Relaxed structures: Fm-3m Li2Se(110) on P-4m2 AlInP2(100) [zincblende (110)]

1 cell of Li2Se(110) on 1 of AlInP2(100), with [1-10] along [010]; the film is strained by −4.5% and −5.0% in the plane and +2.2% along its normal. The learned potential PET-MAD placed the film on the substrate, for up to three pairs of terminations. DFT then relaxed up to 6 Å on each side of the interface, with the rest of the substrate held and the rest of the film rigid, and the same atoms of each slab alone.

The interface (5 Al, 5 In, 18 Li, 10 P and 9 Se atoms), relaxed in r2SCAN+rVV10:
47
Lattice="3.9996 0 0 0 5.688 0 0 0 50.4" pbc="T T F"
P 1.995 3.938 6.525
In 3.994 5.266 7.107
Al 2.001 2.82 8.613
P 0 1.528 8.663
P 2.001 4.105 10.656
In 0.002 5.67 10.703
P 0 1.55 12.671
Al 2 2.844 12.671
In 0 0 14.671
P 2 4.138 14.671
P 0 1.55 16.671
Al 2 2.844 16.671
In 0 0 18.671
P 2 4.138 18.671
P 3.999 1.544 20.679
Al 1.999 2.841 20.657
P 1.998 4.154 22.64
In 3.998 5.687 22.687
Al 1.997 2.744 24.528
P 3.997 1.486 24.727
Li 3.997 5.536 26.548
Se 1.997 4.023 26.699
Li 3.997 2.584 26.881
Se 3.997 1.115 28.906
Li 1.997 2.574 28.887
Li 1.997 5.366 28.875
Li 3.997 2.507 31.034
Se 1.997 3.969 31.033
Li 3.997 5.428 31.037
Se 3.996 1.125 33.19
Li 1.996 2.58 33.19
Li 1.998 5.357 33.191
Li 3.998 2.513 35.343
Se 1.997 3.969 35.341
Li 3.995 5.424 35.341
Se 3.996 1.125 37.493
Li 1.996 2.58 37.492
Li 1.998 5.357 37.494
Li 3.998 2.515 39.633
Se 1.998 3.968 39.616
Li 3.998 5.423 39.632
Se 3.998 1.125 41.8
Li 1.995 2.606 41.778
Li 1.999 5.331 41.776
Li 3.999 2.641 43.817
Li 3.998 5.293 43.813
Se 1.998 3.968 43.943

The strained slab of Fm-3m Li2Se(110) alone (18 Li and 9 Se atoms), relaxed in r2SCAN+rVV10:
27
Lattice="3.9996 0 0 0 5.688 0 0 0 30.24" pbc="T T F"
Se 2.004 3.968 6.522
Li 0.002 5.298 6.649
Li 0.005 2.643 6.657
Se 0.001 1.123 8.664
Li 1.999 2.602 8.684
Li 2.003 5.328 8.682
Li 0.002 2.511 10.833
Se 1.999 3.967 10.842
Li 3.996 5.423 10.827
Se 3.996 1.124 12.966
Li 1.995 2.579 12.966
Li 1.997 5.356 12.967
Li 3.997 2.512 15.118
Se 1.996 3.968 15.117
Li 3.995 5.423 15.117
Se 3.996 1.124 17.268
Li 1.995 2.579 17.268
Li 1.997 5.356 17.27
Li 3.997 2.514 19.409
Se 1.997 3.967 19.391
Li 3.998 5.422 19.407
Se 3.997 1.124 21.576
Li 1.995 2.605 21.554
Li 1.998 5.33 21.552
Li 3.998 2.64 23.593
Li 3.997 5.292 23.589
Se 1.997 3.967 23.718

The interface (5 Al, 5 In, 18 Li, 10 P and 9 Se atoms), relaxed in r2SCAN+rVV10:
47
Lattice="3.9996 0 0 0 5.688 0 0 0 51.2" pbc="T T F"
P 3.997 1.447 6.806
Al 1.998 2.474 7.48
In 0.002 0.021 8.931
P 2 4.163 9.098
P 0.001 1.526 11.018
Al 2.001 2.829 11.075
In 0 0 13.047
P 2 4.138 13.047
P 0 1.55 15.047
Al 2 2.844 15.047
In 0 0 17.047
P 2 4.138 17.047
P 0 1.55 19.046
Al 2 2.844 19.046
P 1.998 4.135 21.044
In 3.998 5.684 21.038
P 3.996 1.555 23.042
Al 1.996 2.847 23.051
In 3.994 5.52 24.86
P 1.994 4.023 25.079
Li 1.991 2.505 27.073
Se 3.991 1.03 27.297
Li 1.992 5.245 27.322
Li 3.99 2.388 29.421
Se 1.99 3.82 29.398
Li 3.99 5.277 29.413
Li 1.989 5.209 31.546
Se 3.989 0.982 31.556
Li 1.989 2.442 31.551
Li 3.989 2.37 33.707
Se 1.988 3.826 33.706
Li 3.987 5.282 33.706
Se 3.988 0.982 35.857
Li 1.988 2.438 35.857
Li 1.99 5.214 35.858
Li 3.989 2.37 38.01
Se 1.988 3.826 38.009
Li 3.987 5.282 38.008
Se 3.99 0.982 40.132
Li 1.99 2.437 40.148
Li 1.99 5.217 40.149
Li 3.99 2.345 42.292
Se 1.99 3.827 42.316
Li 3.987 5.308 42.294
Li 1.99 2.307 44.329
Li 1.991 5.343 44.333
Se 3.99 0.981 44.459
